Relaxed surfaces of BiInSe (Pnma)

Miller indices refer to the conventional cell with roughly a = 16.9 Å, b = 4.3 Å, c = 5.2 Å. A slab's termination, or an adsorbate's site, needn't be the most stable one. Unless it was free, the lattice is the bulk crystal's, which may come from another functional.

A (100) slab (8 Bi, 8 In and 8 Se atoms), relaxed in r2SCAN+rVV10 with the first 12 atoms held:
24
Lattice="4.2302 0 0 0 5.0726 0 0 0 46.3543" pbc="T T F"
Se 1.058 2.366 15.8
In 3.173 0.697 15.916
Bi 3.173 4.167 18.31
Bi 1.058 0.906 19.474
In 1.058 4.375 21.868
Se 3.173 2.707 21.984
Se 1.058 0.171 24.371
In 3.173 1.839 24.486
Bi 3.173 3.442 26.88
Bi 1.058 1.63 28.045
In 1.058 3.233 30.438
Se 3.173 4.902 30.554
Se 1.058 0.012 6.77
In 3.173 1.226 7.628
Bi 3.173 3.296 9.624
Bi 1.058 1.585 10.938
In 1.058 3.234 13.296
Se 3.173 4.902 13.408
Se 1.058 2.366 32.946
In 3.173 0.697 33.059
Bi 3.173 4.122 35.417
Bi 1.058 0.759 36.731
In 1.058 3.762 38.726
Se 3.173 2.548 39.585
